Relaxed point defects in TeW3Ba4O16 (P-4)

Each is one defect in a periodic cell, named by the atoms that it adds and removes. Nearby atoms may have rearranged, and its site needn't be the most stable one. Unless it was free, the lattice is the bulk crystal's, which may come from another functional.

One O vacancy (Ba16O63Te4W12), relaxed in r2SCAN:
95
Lattice="11.317 0 0 0 11.317 0 11.317 11.317 12.6562" pbc="T T T"
Te 11.251 0.246 0.083
O 4.062 10.843 0.944
O 9.784 10.804 0.944
O 6.744 0.958 1.029
O 9.889 5.044 1.001
O 4.238 5.123 0.985
O 1.187 6.555 0.992
O 6.855 6.633 0.992
O 4.194 2.325 2.144
O 12.514 3.594 2.106
O 6.837 3.735 2.133
O 6.781 9.412 2.139
O 9.898 2.291 2.18
O 4.197 7.976 2.159
O 9.922 7.958 2.151
O 12.49 9.486 2.166
W 5.528 3.023 3.114
Ba 8.37 5.848 3.131
W 5.511 8.672 3.144
W 11.203 8.706 3.141
Ba 8.356 11.489 3.12
W 11.199 3.003 3.161
Ba 14.022 5.837 3.155
Ba 14.082 11.501 3.231
O 4.837 4.318 4.128
O 10.541 4.347 4.13
O 6.238 7.373 4.126
O 11.937 7.419 4.134
O 6.219 13.04 4.118
O 11.904 12.995 4.129
O 4.805 9.969 4.154
O 10.46 9.964 4.16
O 9.064 7.365 5.305
O 14.73 7.372 5.318
O 7.646 9.971 5.295
O 13.321 9.987 5.326
O 14.726 13.033 5.338
O 9.085 13.054 5.286
O 13.308 15.622 5.306
O 7.685 15.655 5.302
Ba 16.867 5.849 6.308
Ba 11.19 5.869 6.331
W 8.359 8.675 6.292
W 14.028 8.678 6.315
Ba 11.18 11.499 6.323
Ba 16.856 11.516 6.31
W 8.378 14.345 6.295
W 14.016 14.34 6.326
O 7.06 7.975 7.295
O 12.726 7.985 7.315
O 9.662 9.38 7.283
O 15.329 9.387 7.305
O 7.063 13.644 7.276
O 12.714 13.633 7.314
O 9.679 15.039 7.298
O 15.32 15.059 7.308
O 18.34 10.826 8.439
O 12.718 10.836 8.498
O 9.629 12.2 8.456
O 15.307 12.236 8.482
O 12.741 16.435 8.459
O 18.401 16.456 8.48
O 9.658 17.883 8.505
O 15.308 17.897 8.459
Ba 11.18 8.727 9.505
Ba 16.866 8.682 9.472
W 14.022 11.527 9.497
W 19.644 11.495 9.455
Ba 11.163 14.273 9.5
Ba 16.872 14.344 9.45
W 14.022 17.168 9.457
W 19.686 17.159 9.501
O 20.285 10.12 10.381
O 14.737 10.209 10.465
O 13.323 12.823 10.511
O 18.91 12.777 10.461
O 20.402 15.845 10.478
O 14.764 15.88 10.451
O 18.946 18.443 10.494
O 13.282 18.451 10.451
O 10.376 12.717 11.564
O 16.081 12.84 11.597
O 11.951 15.817 11.632
O 17.608 15.846 11.635
O 10.423 18.441 11.625
O 16.089 18.488 11.618
O 11.826 21.466 11.671
O 17.533 21.489 11.678
Te 16.779 11.519 12.638
Ba 19.7 14.254 12.615
Ba 14.096 14.424 12.586
Te 22.498 17.132 12.633
Te 16.874 17.189 12.624
Ba 13.954 19.993 12.611
Ba 19.718 20.055 12.637
